Relaxed structures from a DFT study of these cases:
- Mg in place of one Co atom 0.2 Å below the Al/Co-terminated CoAl(110) surface
- Mg in place of one Co atom 2.1 Å below the Al/Co-terminated CoAl(110) surface
- Mg in place of one Co atom 4.1 Å below the Al/Co-terminated CoAl(110) surface

They can include metastable forms, forms that only their symmetry keeps from distorting, and reference structures, such as a clean host or a free molecule. Many lattices were held, and may come from another functional. Learned potentials proposed many of the starting structures, and made any amorphous part.

A slab (36 Al, 35 Co and 1 Mg atoms), relaxed in rev-vdW-DF2 with the first 24 atoms held:
72
Lattice="8.509 0 0 -2.8363 8.0223 0 0 0 23.5" pbc="T T F"
Al 0 0 5.5
Co 6.145 0.669 5.5
Al 3.782 1.337 5.5
Co 1.418 2.006 5.5
Al -0.945 2.674 5.5
Co 5.2 3.343 5.5
Al 2.836 4.011 5.5
Co 0.473 4.68 5.5
Al -1.891 5.348 5.5
Co 4.255 6.017 5.5
Al 1.891 6.685 5.5
Co -0.473 7.354 5.5
Co 4.255 0 7.506
Al 1.891 0.669 7.506
Co -0.473 1.337 7.506
Al 5.673 2.006 7.506
Co 3.309 2.674 7.506
Al 0.945 3.343 7.506
Co -1.418 4.011 7.506
Al 4.727 4.68 7.506
Co 2.364 5.348 7.506
Al 0 6.017 7.506
Co -2.364 6.685 7.506
Al 3.782 7.354 7.506
Al 0 0 9.512
Co 6.146 0.669 9.511
Al 3.78 1.337 9.5
Co 1.414 2.004 9.509
Al -0.946 2.675 9.514
Co 5.202 3.343 9.513
Al 2.836 4.011 9.499
Co 0.471 4.679 9.513
Al -1.891 5.347 9.514
Co 4.258 6.018 9.509
Al 1.892 6.685 9.5
Co -0.474 7.353 9.511
Co 4.254 0 11.497
Al 1.881 0.666 11.519
Co -0.473 1.339 11.529
Al 5.675 2.008 11.518
Co 3.3 2.671 11.494
Al 0.941 3.343 11.518
Co -1.418 4.011 11.539
Al 4.732 4.68 11.518
Co 2.372 5.351 11.494
Al -0.003 6.014 11.518
Co 6.145 6.683 11.529
Al 3.791 7.356 11.519
Co 6.159 0.681 13.499
Al 3.769 1.325 13.498
Co 1.407 2.007 13.507
Co 5.196 3.339 13.497
Al 2.837 4.011 13.509
Co 0.476 4.683 13.497
Co 4.265 6.015 13.507
Al 1.903 6.697 13.499
Co -0.486 7.341 13.499
Al 0 0 13.574
Al -0.951 2.7 13.591
Al 6.623 5.322 13.591
Co 4.254 0 15.415
Co 3.357 2.648 15.417
Co 2.314 5.374 15.417
Co -0.485 1.396 15.51
Co 6.156 6.625 15.51
Al 5.636 1.921 15.588
Al 1.063 3.315 15.592
Al 4.608 4.707 15.592
Al 0.036 6.1 15.587
Al 1.893 0.666 15.65
Al 3.778 7.355 15.651
Mg -1.419 4.011 16.689

A slab (36 Al, 35 Co and 1 Mg atoms), relaxed in rev-vdW-DF2 with the first 24 atoms held:
72
Lattice="8.509 0 0 -2.8363 8.0223 0 0 0 23.5" pbc="T T F"
Al 0 0 5.5
Co 6.145 0.669 5.5
Al 3.782 1.337 5.5
Co 1.418 2.006 5.5
Al -0.945 2.674 5.5
Co 5.2 3.343 5.5
Al 2.836 4.011 5.5
Co 0.473 4.68 5.5
Al -1.891 5.348 5.5
Co 4.255 6.017 5.5
Al 1.891 6.685 5.5
Co -0.473 7.354 5.5
Co 4.255 0 7.506
Al 1.891 0.669 7.506
Co -0.473 1.337 7.506
Al 5.673 2.006 7.506
Co 3.309 2.674 7.506
Al 0.945 3.343 7.506
Co -1.418 4.011 7.506
Al 4.727 4.68 7.506
Co 2.364 5.348 7.506
Al 0 6.017 7.506
Co -2.364 6.685 7.506
Al 3.782 7.354 7.506
Co 6.142 0.677 9.508
Al 3.783 1.338 9.508
Co 1.418 2.006 9.515
Al 7.562 2.674 9.508
Co 5.203 3.334 9.508
Al 2.832 4.013 9.509
Co 0.463 4.676 9.507
Al -1.89 5.352 9.509
Co 4.254 6.017 9.52
Al 1.89 6.682 9.509
Co -0.463 7.357 9.507
Al -2.832 8.021 9.509
Co 4.254 0.004 11.52
Al 1.895 0.67 11.516
Co 8.031 1.338 11.518
Co 3.315 2.673 11.518
Al 0.941 3.341 11.516
Co 7.091 4.007 11.52
Al 4.739 4.652 11.487
Co 2.374 5.35 11.535
Al 0 6.017 11.514
Co 6.135 6.683 11.535
Al 3.77 7.382 11.487
Al 5.673 2.006 11.559
Al 0.064 0.089 13.544
Co 6.158 0.622 13.539
Co 1.418 2.006 13.51
Co 5.187 3.389 13.539
Al 2.773 3.922 13.544
Co 0.495 4.661 13.512
Al -1.77 5.329 13.544
Al 1.77 6.705 13.545
Co -0.495 7.373 13.512
Al 3.795 1.343 13.554
Al 7.55 2.668 13.554
Mg 4.254 6.017 13.786
Co 8.023 1.32 15.479
Co 3.322 2.692 15.479
Co 7.08 4.017 15.475
Co 2.403 5.358 15.48
Co 6.106 6.676 15.48
Co 1.43 8.017 15.475
Al 1.901 0.675 15.664
Al 5.673 2.006 15.701
Al 0.935 3.336 15.664
Al 0 6.017 15.66
Al 4.761 4.597 16.026
Al 3.748 7.436 16.026

A slab (36 Al, 35 Co and 1 Mg atoms), relaxed in rev-vdW-DF2 with the first 24 atoms held:
72
Lattice="8.509 0 0 -2.8363 8.0223 0 0 0 23.5" pbc="T T F"
Al 0 0 5.5
Co 6.145 0.669 5.5
Al 3.782 1.337 5.5
Co 1.418 2.006 5.5
Al -0.945 2.674 5.5
Co 5.2 3.343 5.5
Al 2.836 4.011 5.5
Co 0.473 4.68 5.5
Al -1.891 5.348 5.5
Co 4.255 6.017 5.5
Al 1.891 6.685 5.5
Co -0.473 7.354 5.5
Co 4.255 0 7.506
Al 1.891 0.669 7.506
Co -0.473 1.337 7.506
Al 5.673 2.006 7.506
Co 3.309 2.674 7.506
Al 0.945 3.343 7.506
Co -1.418 4.011 7.506
Al 4.727 4.68 7.506
Co 2.364 5.348 7.506
Al 0 6.017 7.506
Co -2.364 6.685 7.506
Al 3.782 7.354 7.506
Al 3.763 1.386 9.443
Al 1.91 6.636 9.443
Al 0 0 9.508
Co 6.135 0.665 9.542
Co 1.412 2.01 9.529
Al 7.563 2.673 9.511
Co 5.198 3.349 9.527
Al 2.837 4.011 9.537
Co 0.475 4.674 9.527
Al -1.889 5.35 9.511
Co 4.261 6.013 9.529
Co -0.461 7.358 9.542
Co 8.009 1.35 11.542
Co -1.417 4.012 11.54
Co -2.335 6.673 11.541
Mg 4.255 0 11.585
Al 1.78 0.699 11.557
Al 5.723 2.096 11.558
Co 3.318 2.642 11.552
Al 0.956 3.346 11.558
Al 4.719 4.677 11.558
Co 2.357 5.381 11.552
Al -0.049 5.928 11.557
Al 3.894 7.324 11.557
Co 6.13 0.663 13.534
Co -0.454 7.361 13.534
Al 0.001 0.001 13.594
Co 1.412 2.013 13.556
Al 7.563 2.669 13.589
Co 5.2 3.353 13.556
Al 2.837 4.012 13.589
Co 0.476 4.671 13.556
Al -1.887 5.355 13.588
Co 4.263 6.011 13.556
Al 3.759 1.408 13.704
Al 1.917 6.616 13.704
Co 4.257 0.001 15.533
Co -0.463 1.336 15.513
Co -1.416 4.013 15.495
Co 6.141 6.688 15.513
Co 3.293 2.718 15.565
Co 2.384 5.307 15.565
Al 1.893 0.669 15.717
Al 5.679 2.012 15.718
Al 0.927 3.341 15.723
Al 4.749 4.684 15.722
Al -0.001 6.014 15.719
Al 3.785 7.356 15.716
